Relaxed structures from a DFT study of Al(CH3CH(CH2)CH3)2(Me-amd) adsorbed on Al/Co-terminated CoAl(110)

They can include metastable forms and reference structures, such as a clean host or a free molecule. Learned potentials proposed many of the starting structures, and made any amorphous part.

A slab (Al57C12Co56H27N2), relaxed in rev-vdW-DF2 with the first 56 atoms held:
154
Lattice="13.9062 0 0 -4.6354 11.472 0 0 0 25" pbc="T T F"
Al 0 0 6
Al 6.953 0 6
Co 4.635 0.819 6
Co 11.589 0.819 6
Al 2.318 1.639 6
Al 9.271 1.639 6
Co 0 2.458 6
Co 6.953 2.458 6
Al 4.635 3.278 6
Al 11.589 3.278 6
Co 2.318 4.097 6
Co 9.271 4.097 6
Al 0 4.917 6
Al 6.953 4.917 6
Co -2.318 5.736 6
Co 4.635 5.736 6
Al 2.318 6.555 6
Al 9.271 6.555 6
Co 0 7.375 6
Co 6.953 7.375 6
Al -2.318 8.194 6
Al 4.635 8.194 6
Co 2.318 9.014 6
Co 9.271 9.014 6
Al 0 9.833 6
Al 6.953 9.833 6
Co -2.318 10.653 6
Co 4.635 10.653 6
Al 3.477 0 8.007
Al 10.43 0 8.007
Co 1.159 0.819 8.007
Co 8.112 0.819 8.007
Al 5.794 1.639 8.007
Al 12.747 1.639 8.007
Co 3.477 2.458 8.007
Co 10.43 2.458 8.007
Al 1.159 3.278 8.007
Al 8.112 3.278 8.007
Co -1.159 4.097 8.007
Co 5.794 4.097 8.007
Al 3.477 4.917 8.007
Al 10.43 4.917 8.007
Co 1.159 5.736 8.007
Co 8.112 5.736 8.007
Al -1.159 6.555 8.007
Al 5.794 6.555 8.007
Co 3.477 7.375 8.007
Co 10.43 7.375 8.007
Al 1.159 8.194 8.007
Al 8.112 8.194 8.007
Co -1.159 9.014 8.007
Co 5.794 9.014 8.007
Al -3.477 9.833 8.007
Al 3.477 9.833 8.007
Co 1.159 10.653 8.007
Co 8.112 10.653 8.007
Al 0.003 0.003 10.011
Co 4.634 0.819 9.992
Co 11.584 0.825 9.986
Al 2.318 1.64 10.017
Al 9.265 1.643 10.013
Co 0.004 2.461 9.99
Co 6.947 2.455 9.988
Al 4.633 3.275 10.012
Al 11.592 3.282 10.012
Co 2.319 4.096 9.99
Co 9.271 4.094 9.992
Al 0.006 4.92 10.013
Al 6.942 4.91 10.002
Co -2.309 5.739 9.98
Co 4.623 5.734 9.979
Al 2.312 6.553 10.008
Al 9.274 6.561 10.013
Co 0.002 7.377 9.99
Al -2.309 8.205 9.994
Co 2.32 9.007 9.987
Co 9.261 9.016 10.018
Al 0 9.833 10.016
Co 4.649 10.633 10.005
Co -2.321 10.658 9.998
Al 2.309 11.468 10.003
Co 6.963 7.396 10.051
Al 4.649 8.196 10.056
Al 6.951 9.824 10.066
Co 1.158 0.827 11.948
Co 8.084 0.808 11.916
Co 3.481 2.458 11.936
Co -1.144 4.103 11.931
Co 5.78 4.086 11.941
Co 1.166 5.742 11.941
Co 8.102 5.703 11.906
Co 3.435 7.353 11.939
Co 10.491 7.386 11.897
Co -1.17 9.015 11.937
Co 1.155 10.658 11.94
Al 10.413 0.037 12.041
Co 10.423 2.488 11.959
Al 5.755 6.52 12.029
Co 8.102 10.689 11.978
Al 5.785 1.636 12.144
Al 12.754 1.639 12.083
Al 1.166 3.29 12.124
Al 8.088 3.27 12.105
Al 3.468 4.901 12.141
Al 10.444 4.933 12.065
Al -1.134 6.554 12.132
Al 1.137 8.203 12.137
Al -3.485 9.847 12.126
Al 3.448 9.829 12.061
Al -1.155 11.469 12.121
Co 5.804 9.023 12.176
Al 8.171 8.215 12.26
H 10.54 2.248 13.841
N 7.99 7.652 14.153
H 10.021 7.196 14.306
N 5.968 8.77 14.25
Al 7.161 10.592 14.255
H 0.842 0.712 14.428
H 9.319 0.209 14.563
H 4.119 9.722 14.598
C 6.842 7.846 14.777
H 4.059 7.957 14.777
H -3.658 9.726 14.804
C 10.543 1.915 14.944
H 8.961 5.886 14.871
C 9.086 6.981 14.855
C 10.336 0.401 14.956
H 12.733 1.894 15.003
C 4.675 8.854 14.964
H 8.422 2.392 15.132
H 2.349 0.296 15.278
C 1.251 0.303 15.373
H 12.005 3.462 15.413
C 11.881 2.372 15.512
H 9.512 3.756 15.519
C 9.382 2.663 15.598
C -3.933 10.379 15.664
C 8.445 10.393 15.81
H 5.493 6.618 15.896
H 9.197 7.356 15.883
H 10.301 0.071 16.019
C 6.484 7.081 16.019
H 4.815 8.987 16.05
H 0.983 1.003 16.183
H 7.21 6.287 16.217
H 8.126 9.479 16.349
H 8.17 11.225 16.488
H 11.949 2.112 16.583
H 9.324 2.404 16.669
H -2.143 9.763 16.764
H 6.431 7.737 16.902
C -3.235 9.807 16.904
H 10.319 8.79 17.137
H -3.44 10.438 17.784

A slab (Al57C12Co56H27N2), relaxed in rev-vdW-DF2 with the first 56 atoms held:
154
Lattice="13.9062 0 0 -4.6354 11.472 0 0 0 25" pbc="T T F"
Al 0 0 6
Al 6.953 0 6
Co 4.635 0.819 6
Co 11.589 0.819 6
Al 2.318 1.639 6
Al 9.271 1.639 6
Co 0 2.458 6
Co 6.953 2.458 6
Al 4.635 3.278 6
Al 11.589 3.278 6
Co 2.318 4.097 6
Co 9.271 4.097 6
Al 0 4.917 6
Al 6.953 4.917 6
Co -2.318 5.736 6
Co 4.635 5.736 6
Al 2.318 6.555 6
Al 9.271 6.555 6
Co 0 7.375 6
Co 6.953 7.375 6
Al -2.318 8.194 6
Al 4.635 8.194 6
Co 2.318 9.014 6
Co 9.271 9.014 6
Al 0 9.833 6
Al 6.953 9.833 6
Co -2.318 10.653 6
Co 4.635 10.653 6
Al 3.477 0 8.007
Al 10.43 0 8.007
Co 1.159 0.819 8.007
Co 8.112 0.819 8.007
Al 5.794 1.639 8.007
Al 12.747 1.639 8.007
Co 3.477 2.458 8.007
Co 10.43 2.458 8.007
Al 1.159 3.278 8.007
Al 8.112 3.278 8.007
Co -1.159 4.097 8.007
Co 5.794 4.097 8.007
Al 3.477 4.917 8.007
Al 10.43 4.917 8.007
Co 1.159 5.736 8.007
Co 8.112 5.736 8.007
Al -1.159 6.555 8.007
Al 5.794 6.555 8.007
Co 3.477 7.375 8.007
Co 10.43 7.375 8.007
Al 1.159 8.194 8.007
Al 8.112 8.194 8.007
Co -1.159 9.014 8.007
Co 5.794 9.014 8.007
Al -3.477 9.833 8.007
Al 3.477 9.833 8.007
Co 1.159 10.653 8.007
Co 8.112 10.653 8.007
Al 6.949 0.001 10.009
Co 4.63 0.827 9.997
Co 11.606 0.802 10.009
Al 2.327 1.649 10.002
Al 9.27 1.647 10.015
Co -0.001 2.45 9.983
Co 6.953 2.462 9.993
Al 4.638 3.282 10.022
Al 11.592 3.279 10.006
Co 2.322 4.094 9.999
Co 9.271 4.098 9.996
Al -0.002 4.913 10.015
Al 6.956 4.919 10.01
Co -2.316 5.735 9.985
Co 4.637 5.739 9.989
Al 9.271 6.549 10.008
Al 2.315 6.555 10.011
Co 0.004 7.372 9.986
Co 6.944 7.383 9.997
Al -2.312 8.196 10.002
Al 4.623 8.193 10.013
Co 2.312 9.014 9.989
Co 9.278 9.026 10.034
Al -0.002 9.836 10.004
Al 6.962 9.835 10.031
Co -2.335 10.652 10.004
Co 4.635 10.65 9.994
Al 9.257 11.456 10.067
Co 8.088 0.829 11.935
Co 1.185 0.863 11.933
Co 10.451 2.489 11.934
Co -1.177 4.095 11.933
Co 5.812 4.111 11.935
Co 1.16 5.737 11.938
Co 8.101 5.729 11.945
Co 3.456 7.373 11.939
Co 10.444 7.386 11.905
Co -1.151 9.014 11.911
Co 5.755 9.031 11.931
Co 1.14 10.662 11.934
Co 3.473 2.471 11.969
Al 3.461 -0.001 12.094
Al 10.384 0.069 12.057
Al 5.795 1.642 12.098
Al 12.773 1.631 12.128
Al 1.133 3.282 12.116
Al 8.125 3.279 12.14
Al 3.476 4.93 12.102
Al 10.423 4.942 12.136
Al -1.154 6.55 12.112
Al 5.785 6.555 12.11
Al 8.137 8.14 12.062
Al 1.149 8.197 12.131
Al 3.437 9.843 12.104
Co 8.016 10.611 12.111
Al -3.46 9.881 12.277
H 5.841 9.476 13.762
H 3.556 2.429 13.894
N 7.963 9.753 13.951
Al 1.109 0.606 14.331
N -3.658 9.882 14.339
H -1.599 9.492 14.474
C 6.647 9.451 14.539
H -0.774 2.247 14.79
C 8.997 9.523 14.762
C 3.491 2.309 15.038
H 6.602 8.46 15.013
H 3.593 0.165 15.083
H 5.548 1.582 15.143
H 1.637 3.482 15.127
H -2.61 8.178 15.1
C -2.512 9.273 15.051
H 12.527 0.658 15.201
H 5.402 3.36 15.226
C 2.849 0.95 15.314
C -0.498 1.317 15.333
H 3.123 4.45 15.262
H 6.35 10.231 15.264
C 4.933 2.409 15.534
C 2.661 3.488 15.537
H 8.67 7.729 15.875
C 8.817 8.807 16.071
H -2.382 9.688 16.063
H 2.656 0.87 16.403
H 4.958 2.35 16.635
H 2.582 3.454 16.637
H 7.941 9.169 16.619
H 12.258 3.436 16.707
H 9.691 8.917 16.717
C -0.357 1.678 16.823
H 0.55 2.295 16.95
H 11.418 1.947 17.191
C 12.356 2.516 17.303
H -3.968 11.301 17.39
H 8.172 11.279 17.644
C 13.71 0.439 17.702
H 12.457 2.8 18.363
H -0.051 0.71 18.759

A slab (Al57C12Co56H27N2), relaxed in rev-vdW-DF2 with the first 56 atoms held:
154
Lattice="13.9062 0 0 -4.6354 11.472 0 0 0 25" pbc="T T F"
Al 0 0 6
Al 6.953 0 6
Co 4.635 0.819 6
Co 11.589 0.819 6
Al 2.318 1.639 6
Al 9.271 1.639 6
Co 0 2.458 6
Co 6.953 2.458 6
Al 4.635 3.278 6
Al 11.589 3.278 6
Co 2.318 4.097 6
Co 9.271 4.097 6
Al 0 4.917 6
Al 6.953 4.917 6
Co -2.318 5.736 6
Co 4.635 5.736 6
Al 2.318 6.555 6
Al 9.271 6.555 6
Co 0 7.375 6
Co 6.953 7.375 6
Al -2.318 8.194 6
Al 4.635 8.194 6
Co 2.318 9.014 6
Co 9.271 9.014 6
Al 0 9.833 6
Al 6.953 9.833 6
Co -2.318 10.653 6
Co 4.635 10.653 6
Al 3.477 0 8.007
Al 10.43 0 8.007
Co 1.159 0.819 8.007
Co 8.112 0.819 8.007
Al 5.794 1.639 8.007
Al 12.747 1.639 8.007
Co 3.477 2.458 8.007
Co 10.43 2.458 8.007
Al 1.159 3.278 8.007
Al 8.112 3.278 8.007
Co -1.159 4.097 8.007
Co 5.794 4.097 8.007
Al 3.477 4.917 8.007
Al 10.43 4.917 8.007
Co 1.159 5.736 8.007
Co 8.112 5.736 8.007
Al -1.159 6.555 8.007
Al 5.794 6.555 8.007
Co 3.477 7.375 8.007
Co 10.43 7.375 8.007
Al 1.159 8.194 8.007
Al 8.112 8.194 8.007
Co -1.159 9.014 8.007
Co 5.794 9.014 8.007
Al -3.477 9.833 8.007
Al 3.477 9.833 8.007
Co 1.159 10.653 8.007
Co 8.112 10.653 8.007
Co 4.636 0.825 9.986
Co 11.591 0.817 9.984
Al 2.321 1.635 10.011
Al 9.269 1.638 10.011
Co -0.007 2.461 9.988
Co 6.955 2.456 9.991
Al 4.637 3.282 10.008
Al 11.58 3.271 10.014
Co 2.306 4.12 10.006
Co 9.27 4.095 9.992
Al 0.002 4.926 10.029
Al 6.95 4.914 10.016
Co 4.63 5.738 9.985
Co 11.589 5.727 9.995
Al 9.27 6.552 10.013
Co 0.018 7.378 10.03
Co 6.952 7.378 10.001
Al -2.322 8.197 10.007
Al 4.647 8.199 10.009
Co 2.314 8.995 10.01
Co 9.273 9.011 9.993
Al 0.004 9.837 10.002
Al 6.959 9.831 10.019
Co 4.642 10.645 9.996
Co -2.318 10.655 9.988
Al -4.631 11.469 10.006
Al 2.322 11.47 10.007
Al 2.301 6.55 10.072
Co 1.156 0.793 11.937
Co 8.121 0.81 11.936
Co 10.418 2.446 11.939
Co 3.499 2.463 11.93
Co -1.164 4.071 11.935
Co 5.79 4.085 11.937
Co 8.109 5.733 11.938
Co 10.423 7.367 11.943
Co -1.143 9.022 11.906
Co 1.162 10.653 11.912
Co 8.139 10.651 11.93
Al 1.195 3.211 12.041
Co 3.533 7.38 11.953
Co 5.812 9.014 11.971
Al 3.477 0.008 12.114
Al 10.436 0.007 12.087
Al 5.807 1.624 12.119
Al 12.745 1.615 12.102
Al 8.109 3.27 12.13
Al 3.472 4.944 12.112
Al 10.416 4.911 12.117
Co 1.087 5.663 12.115
Al 5.791 6.54 12.117
Al -1.201 6.594 12.051
Al 8.128 8.184 12.113
Al -3.456 9.817 12.137
Al 3.472 9.823 12.095
Al 1.206 8.182 12.301
H -1.003 4.237 13.835
H 5.837 9.214 13.89
N 0.413 5.835 14.004
N 1.163 8.001 14.337
Al 3.328 7.476 14.354
H 1.383 10.085 14.446
C -0.221 4.631 14.545
H 3.018 4.235 14.595
H 5.494 4.631 14.56
H 0.52 3.831 14.699
C 0.506 6.891 14.805
H 3.672 10.054 14.941
C 5.656 9.231 15.029
C 0.935 9.277 15.05
H -0.14 9.498 15.142
H 5.669 11.415 15.08
H 5.102 3.029 15.218
H 6.154 7.096 15.159
C 4.149 9.104 15.247
H 7.289 10.675 15.228
C 4.999 4.111 15.402
H 7.537 8.187 15.392
C 3.533 4.518 15.543
H -0.775 4.795 15.479
C 6.227 10.565 15.507
C 6.46 8.062 15.591
C 3.394 6.031 15.772
H 1.413 9.297 16.042
H -1.207 6.975 16.106
C -0.108 6.914 16.182
H 5.557 4.361 16.32
H 3.959 9.01 16.337
H 2.489 6.225 16.382
H 4.226 6.362 16.423
H 2.948 2.612 16.455
H 6.147 10.635 16.605
C 2.876 3.694 16.657
H 6.321 7.997 16.684
H 1.81 3.946 16.772
H 0.145 6.013 16.754
H 0.237 7.777 16.755
H 3.369 3.895 17.623

A slab (Al57C12Co56H27N2), relaxed in rev-vdW-DF2 with the first 56 atoms held:
154
Lattice="13.9062 0 0 -4.6354 11.472 0 0 0 25" pbc="T T F"
Al 0 0 6
Al 6.953 0 6
Co 4.635 0.819 6
Co 11.589 0.819 6
Al 2.318 1.639 6
Al 9.271 1.639 6
Co 0 2.458 6
Co 6.953 2.458 6
Al 4.635 3.278 6
Al 11.589 3.278 6
Co 2.318 4.097 6
Co 9.271 4.097 6
Al 0 4.917 6
Al 6.953 4.917 6
Co -2.318 5.736 6
Co 4.635 5.736 6
Al 2.318 6.555 6
Al 9.271 6.555 6
Co 0 7.375 6
Co 6.953 7.375 6
Al -2.318 8.194 6
Al 4.635 8.194 6
Co 2.318 9.014 6
Co 9.271 9.014 6
Al 0 9.833 6
Al 6.953 9.833 6
Co -2.318 10.653 6
Co 4.635 10.653 6
Al 3.477 0 8.007
Al 10.43 0 8.007
Co 1.159 0.819 8.007
Co 8.112 0.819 8.007
Al 5.794 1.639 8.007
Al 12.747 1.639 8.007
Co 3.477 2.458 8.007
Co 10.43 2.458 8.007
Al 1.159 3.278 8.007
Al 8.112 3.278 8.007
Co -1.159 4.097 8.007
Co 5.794 4.097 8.007
Al 3.477 4.917 8.007
Al 10.43 4.917 8.007
Co 1.159 5.736 8.007
Co 8.112 5.736 8.007
Al -1.159 6.555 8.007
Al 5.794 6.555 8.007
Co 3.477 7.375 8.007
Co 10.43 7.375 8.007
Al 1.159 8.194 8.007
Al 8.112 8.194 8.007
Co -1.159 9.014 8.007
Co 5.794 9.014 8.007
Al -3.477 9.833 8.007
Al 3.477 9.833 8.007
Co 1.159 10.653 8.007
Co 8.112 10.653 8.007
Co 4.638 0.815 9.984
Co 11.59 0.826 9.988
Al 2.316 1.638 10.01
Al 9.276 1.637 10.015
Co 0.002 2.456 9.99
Co 6.948 2.461 9.99
Al 4.626 3.269 10.012
Al 11.59 3.282 10.007
Co 2.316 4.095 9.993
Co 9.259 4.12 10.008
Al -0.004 4.913 10.016
Al 6.956 4.925 10.029
Co 4.637 5.728 9.998
Co 11.581 5.739 9.983
Al 2.317 6.552 10.014
Co -0.002 7.376 10.002
Co 6.969 7.378 10.032
Al -2.304 8.2 10.003
Al 4.632 8.197 10.008
Co 2.321 9.01 9.994
Co 9.266 8.997 10.005
Al 0.006 9.83 10.02
Al 6.958 9.838 10.002
Co -2.31 10.646 9.995
Co 4.635 10.655 9.988
Al -4.631 11.471 10.007
Al 2.322 11.469 10.005
Al 9.252 6.55 10.071
Co 1.17 0.812 11.936
Co 8.108 0.791 11.936
Co 3.462 2.445 11.938
Co 10.46 2.468 11.934
Co -1.166 4.082 11.933
Co 5.789 4.064 11.928
Co 1.153 5.731 11.939
Co 3.471 7.366 11.944
Co 10.488 7.389 11.937
Co 5.816 9.023 11.908
Co 1.187 10.649 11.93
Co 8.114 10.656 11.912
Co -1.145 9.008 11.97
Al 3.484 0.003 12.089
Al 10.431 0.01 12.115
Al 5.79 1.613 12.1
Al 12.763 1.627 12.131
Al 8.156 3.21 12.052
Al 1.151 3.27 12.135
Al 3.462 4.909 12.115
Al 10.432 4.944 12.124
Co 8.036 5.661 12.109
Al -1.165 6.531 12.124
Al 5.754 6.597 12.061
Al 1.174 8.183 12.11
Al -3.481 9.827 12.09
Al 3.499 9.816 12.137
Al 8.166 8.189 12.295
H 6.235 4.011 13.775
H -1.135 9.174 13.894
N 7.285 5.871 13.979
Al 10.267 7.45 14.344
N 8.149 7.996 14.351
H 8.387 10.079 14.477
C 6.57 4.726 14.566
H 9.696 4.989 14.743
C 7.439 6.909 14.796
C -1.282 9.177 15.036
H -3.277 9.966 15.004
H 5.666 5.019 15.119
H 11.386 5.277 15.081
C 7.924 9.272 15.069
H 6.85 9.5 15.146
H -1.307 11.362 15.095
H 7.237 4.133 15.218
H -0.778 7.046 15.193
H 0.327 10.65 15.212
C 10.37 5.671 15.299
H 0.622 8.142 15.277
C -2.781 9.02 15.292
C -0.728 10.52 15.509
C -0.435 8.025 15.567
H 5.735 7.201 16.063
H 8.385 9.279 16.069
C 6.805 6.941 16.16
H -2.946 8.924 16.385
H 9.056 3.571 16.561
H -0.789 10.585 16.609
H 6.87 5.972 16.666
H -0.482 7.994 16.668
C 10.102 5.484 16.807
H 7.274 7.693 16.8
H 10.792 3.422 16.888
C 9.889 4.001 17.141
H 9.177 6.023 17.085
H -1.722 5.549 17.429
H -2.537 7.124 17.518
C 11.231 6.046 17.674
H 9.675 3.849 18.212
H 11.03 5.88 18.743
